Relaxed structures from a DFT study of one H2 molecule on free-standing graphene with a six-atom hole (one ring) whose 6 rim atoms are replaced by O

They can include metastable forms, forms that only their symmetry keeps from distorting, and reference structures, such as a clean host or a free molecule. Many lattices were held, and may come from another functional. Learned potentials proposed many of the starting structures, and made any amorphous part.

A sheet (60 C, 2 H and 6 O atoms), relaxed in r2SCAN+rVV10:
68
Lattice="14.7365 0 0 -7.3683 12.7622 0 0 0 14" pbc="T T F"
C 3.645 0.702 5.835
C 6.127 0.706 5.835
C 8.61 0.706 5.835
C 11.091 0.702 5.835
O 2.445 1.41 5.835
C 4.889 1.401 5.835
C 7.368 1.419 5.835
C 9.847 1.401 5.835
O 12.291 1.411 5.835
O 0 2.823 5.837
C 2.432 2.804 5.836
C 4.901 2.828 5.835
C 7.368 2.828 5.834
C 9.836 2.828 5.835
C 12.304 2.804 5.836
C -1.213 3.508 5.837
C 1.213 3.508 5.837
C 3.659 3.531 5.835
C 6.128 3.537 5.834
C 8.609 3.536 5.834
C 11.077 3.532 5.836
C -1.23 4.934 5.836
C 1.23 4.934 5.836
C 3.676 4.951 5.835
C 6.134 4.965 5.833
C 8.602 4.965 5.834
C 11.061 4.951 5.836
C -2.451 5.658 5.836
C 0 5.658 5.836
C 2.451 5.658 5.835
C 4.915 5.669 5.834
C 7.368 5.685 5.833
C 9.822 5.669 5.835
C -2.454 7.09 5.835
C 0 7.074 5.834
C 2.454 7.09 5.834
C 4.917 7.101 5.834
C 7.368 7.102 5.833
C 9.819 7.101 5.835
C -3.692 7.809 5.835
C -1.234 7.794 5.834
C 1.234 7.794 5.834
C 3.692 7.809 5.834
C 6.138 7.825 5.833
C 8.598 7.825 5.834
C -3.709 9.228 5.835
C -1.241 9.223 5.834
C 1.241 9.223 5.833
C 3.709 9.228 5.834
C 6.155 9.252 5.833
C 8.581 9.252 5.833
C -2.468 9.931 5.834
C 0 9.932 5.834
C 2.468 9.932 5.834
O 7.368 9.937 5.831
C -4.936 9.956 5.834
C 4.936 9.956 5.833
O -4.923 11.349 5.833
C 0 11.34 5.834
O 4.923 11.349 5.832
C -2.479 11.358 5.835
C 2.479 11.358 5.834
C -3.723 12.057 5.835
C -1.242 12.054 5.835
C 1.241 12.053 5.835
C 3.723 12.057 5.834
H -7.335 12.729 7.428
H 7.343 12.731 8.169

A sheet (60 C, 2 H and 6 O atoms), relaxed in r2SCAN+rVV10:
68
Lattice="14.7365 0 0 -7.3683 12.7622 0 0 0 14" pbc="T T F"
C 3.636 0.687 5.872
C 6.117 0.691 5.877
C 8.6 0.691 5.877
C 11.081 0.687 5.874
O 2.436 1.395 5.867
C 4.88 1.386 5.875
C 7.358 1.404 5.878
C 9.837 1.386 5.876
O 12.281 1.395 5.869
O -0.01 2.807 5.87
C 2.422 2.789 5.872
C 4.891 2.813 5.876
C 7.358 2.812 5.877
C 9.826 2.813 5.876
C 12.294 2.788 5.874
C -1.224 3.492 5.874
C 1.204 3.492 5.873
C 3.65 3.516 5.875
C 6.118 3.521 5.877
C 8.599 3.521 5.877
C 11.067 3.516 5.876
C -1.24 4.919 5.876
C 1.22 4.919 5.876
C 3.666 4.936 5.876
C 6.124 4.95 5.877
C 8.592 4.95 5.877
C 11.051 4.936 5.876
C -2.461 5.643 5.876
C -0.01 5.642 5.876
C 2.441 5.643 5.876
C 4.905 5.654 5.877
C 7.358 5.67 5.876
C 9.812 5.654 5.876
C -2.464 7.075 5.876
C -0.01 7.059 5.876
C 2.444 7.075 5.877
C 4.907 7.086 5.876
C 7.358 7.087 5.875
C 9.809 7.086 5.875
C -3.702 7.793 5.875
C -1.244 7.779 5.876
C 1.224 7.779 5.876
C 3.682 7.793 5.876
C 6.128 7.81 5.874
C 8.588 7.81 5.874
C -3.719 9.212 5.874
C -1.251 9.208 5.876
C 1.231 9.208 5.876
C 3.699 9.212 5.875
C 6.145 9.237 5.872
C 8.571 9.237 5.872
C -4.946 9.94 5.871
C -2.477 9.916 5.874
C -0.01 9.916 5.876
C 2.458 9.916 5.875
C 4.926 9.94 5.872
O 7.358 9.921 5.868
O -4.932 11.333 5.867
C -2.489 11.343 5.874
C -0.01 11.324 5.877
C 2.469 11.343 5.875
O 4.913 11.334 5.869
C -3.733 12.042 5.872
C -1.251 12.038 5.877
C 1.232 12.038 5.877
C 3.713 12.042 5.873
H 0.096 0.192 7.429
H 7.361 12.743 8.133

A sheet (60 C, 2 H and 6 O atoms), relaxed in r2SCAN+rVV10:
68
Lattice="14.7365 0 0 -7.3683 12.7622 0 0 0 14" pbc="T T F"
H 0.057 0.004 11.792
H 7.378 12.456 12.466
C 3.639 0.722 13.992
C 6.12 0.726 13.99
C 8.603 0.725 13.989
C 11.085 0.722 13.991
O 2.439 1.43 13.994
C 4.883 1.421 13.99
C 7.362 1.439 13.989
C 9.841 1.421 13.989
O 12.285 1.43 13.993
O -0.007 2.842 13.995
C 2.426 2.823 13.992
C 4.894 2.848 13.989
C 7.362 2.847 13.988
C 9.829 2.848 13.988
C 12.298 2.823 13.991
C -1.22 3.527 13.992
C 1.207 3.527 13.992
C 3.653 3.551 13.99
C 6.121 3.556 13.988
C 8.603 3.556 13.988
C 11.071 3.551 13.989
C -1.236 4.954 13.991
C 1.223 4.954 13.992
C 3.67 4.97 13.99
C 6.128 4.985 13.988
C 8.596 4.985 13.988
C 11.054 4.97 13.989
C -2.457 5.678 13.99
C -0.006 5.677 13.992
C 2.445 5.678 13.991
C 4.908 5.689 13.989
C 7.362 5.704 13.988
C 9.816 5.689 13.988
C -2.46 7.11 13.991
C -0.006 7.094 13.993
C 2.447 7.11 13.992
C 4.911 7.121 13.99
C 7.362 7.121 13.989
C 9.813 7.121 13.989
C -3.699 7.828 13.99
C -1.24 7.814 13.992
C 1.228 7.814 13.993
C 3.686 7.828 13.991
C 6.132 7.844 13.99
C 8.592 7.844 13.99
C -3.715 9.247 13.992
C -1.247 9.242 13.992
C 1.234 9.242 13.993
C 3.702 9.247 13.992
C 6.148 9.271 13.992
C 8.576 9.271 13.992
C -4.942 9.975 13.992
C -2.474 9.951 13.992
C -0.006 9.951 13.992
C 2.461 9.951 13.993
C 4.93 9.975 13.993
O 7.362 9.956 13.995
O -4.929 11.368 13.997
C -2.485 11.377 13.992
C -0.006 11.359 13.991
C 2.473 11.378 13.992
O 4.916 11.368 13.997
C -3.729 12.077 13.993
C -1.248 12.073 13.991
C 1.235 12.073 13.991
C 3.717 12.077 13.993
